Relaxed structures: ZnSe/MgS0.1875Se0.8125 on GaAs(110)

Each layer is strained to the substrate's lattice, and an alloy is one quasirandom cell.

Bulk MgS0.1875Se0.8125, strained in its (110) plane (16 Mg, 3 S and 13 Se atoms), relaxed in r2SCAN+rVV10:
32
Lattice="7.9917 0 0 0 11.302 0 0 0 8.6436" pbc="T T T"
Mg 3.996 0.028 1.096
Mg 0 0.105 1.15
S 1.972 4.21 1.111
Se 6.021 4.194 1.095
Mg 3.941 5.625 1.094
Se 1.972 9.834 1.099
Se 6.02 9.833 1.097
Mg 0.056 5.705 1.151
S 0.02 1.406 3.219
Se 3.976 1.385 3.239
Mg 6.047 2.819 3.227
Mg 1.945 2.89 3.176
S 0.006 6.993 3.239
Se 3.99 6.987 3.238
Mg 6.05 8.448 3.229
Mg 1.94 8.454 3.231
Mg 0.008 0.138 5.315
Mg 0.005 5.738 5.348
Mg 3.992 0.053 5.412
Se 1.978 4.167 5.394
Se 6.016 4.181 5.371
Mg 3.994 5.677 5.412
Se 1.971 9.846 5.363
Se 6.022 9.85 5.368
Mg 1.981 8.549 7.548
Se 0.019 1.365 7.569
Se 3.98 1.39 7.586
Mg 6.009 2.892 7.555
Se 0.005 6.982 7.576
Se 3.984 7.003 7.584
Mg 6.002 8.529 7.553
Mg 1.984 2.951 7.652

A superlattice of the two layers (32 Mg, 6 S, 58 Se and 32 Zn atoms), relaxed in r2SCAN:
128
Lattice="7.9917 0 0 0 11.302 0 0 0 33.2527" pbc="T T T"
Zn 3.996 0.049 0.998
Zn 7.99 0.042 0.991
Se 1.999 4.297 1.009
Se 5.992 4.292 1.014
Zn 4 5.704 0.998
Zn 7.987 5.698 0.992
Se 1.999 9.944 1.015
Se 5.991 9.943 1.009
Se 0 1.467 2.983
Se 3.994 1.469 2.99
Zn 1.997 2.88 3.004
Zn 5.993 2.879 3.005
Se 3.996 7.12 2.991
Se 7.99 7.119 2.985
Zn 1.997 8.53 3.004
Zn 5.993 8.532 3.003
Zn 0 0.055 4.99
Zn 3.995 0.054 4.992
Se 1.997 4.29 5.005
Se 5.994 4.29 5.003
Zn 3.996 5.703 4.992
Zn 7.99 5.705 4.99
Se 1.997 9.942 5.003
Se 5.994 9.943 5.003
Se 0.001 1.465 6.995
Se 3.995 1.465 6.995
Zn 1.997 2.88 7.009
Zn 5.994 2.878 7.003
Se 0 7.114 6.995
Se 3.996 7.115 6.994
Zn 1.998 8.528 7.003
Zn 5.994 8.529 7.005
Zn 0.001 0.052 8.996
Zn 3.996 0.05 8.993
Se 1.998 4.287 9.014
Se 5.995 4.288 9.003
Zn 0 5.703 8.996
Zn 3.997 5.701 8.993
Se 1.998 9.94 9.002
Se 5.995 9.941 9.005
Se 0.002 1.457 11.004
Se 3.997 1.459 10.998
Zn 1.999 2.872 11.018
Zn 5.996 2.871 11.001
Se 0 7.115 10.998
Se 3.998 7.117 10.992
Zn 1.999 8.529 11.003
Zn 5.996 8.534 11.01
Zn 0.006 0.05 13.01
Zn 3.993 0.059 13.005
Se 2.001 4.286 13.027
Se 5.994 4.288 12.996
Zn 0.002 5.694 12.991
Zn 3.997 5.703 12.986
Se 2.001 9.939 13.007
Se 5.994 9.941 13.022
Se 0.013 1.47 15.005
Se 3.986 1.487 14.996
Zn 6.007 2.866 14.985
Se 0.008 7.081 14.999
Se 3.991 7.095 14.99
Zn 1.989 8.499 14.981
Zn 6.006 8.487 14.994
Zn 1.988 2.904 15.051
Mg -0.001 0.057 17.138
S 1.971 4.147 17.052
Se 6.018 4.154 17.057
Mg 3.931 5.571 17.05
Mg 0.063 5.651 17.126
Se 1.973 9.791 17.057
Se 6.02 9.788 17.064
Mg 3.998 11.283 17.063
Mg 1.944 2.829 19.121
Se 3.978 1.333 19.203
S 0.016 1.35 19.207
Mg 6.046 2.769 19.191
Se 3.987 6.935 19.195
S 0.01 6.951 19.203
Mg 1.944 8.411 19.196
Mg 6.049 8.393 19.194
Mg 0.01 0.073 21.295
Se 1.973 4.115 21.332
Se 6.018 4.136 21.333
Mg 0.01 5.692 21.295
Se 1.974 9.791 21.331
Se 6.019 9.797 21.329
Mg 3.989 0 21.362
Mg 3.986 5.619 21.36
Se 0.016 1.315 23.529
Se 3.977 1.343 23.532
Mg 6.01 2.836 23.515
Se 0.007 6.926 23.526
Se 3.987 6.95 23.529
Mg 1.981 8.484 23.51
Mg 6.009 8.471 23.509
Mg 1.977 2.897 23.58
Mg 7.988 0.05 25.741
Se 6.018 4.146 25.691
S 1.972 4.159 25.681
Mg 3.94 5.576 25.679
Mg 0.055 5.652 25.74
Se 1.973 9.786 25.692
Se 6.017 9.783 25.686
Mg 3.997 11.279 25.679
Mg 1.943 2.832 27.738
Se 3.978 1.337 27.817
S 0.016 1.353 27.807
Mg 6.046 2.773 27.824
Se 3.987 6.936 27.824
S 0.01 6.951 27.816
Mg 1.944 8.411 27.825
Mg 6.049 8.391 27.81
Mg 0.007 0.073 29.899
Se 1.97 4.125 29.935
Mg 0.004 5.704 29.923
Se 6.021 9.798 29.932
Se 6.019 4.136 29.967
Mg 3.989 5.624 29.998
Se 1.972 9.791 29.955
Mg 3.992 11.294 29.976
Se 0 1.308 32.145
Mg 1.988 2.854 32.145
Se 7.989 6.97 32.148
Mg 6.002 8.518 32.138
Se 3.994 1.322 32.159
Mg 6.002 2.848 32.159
Se 3.997 6.983 32.161
Mg 1.988 8.511 32.153
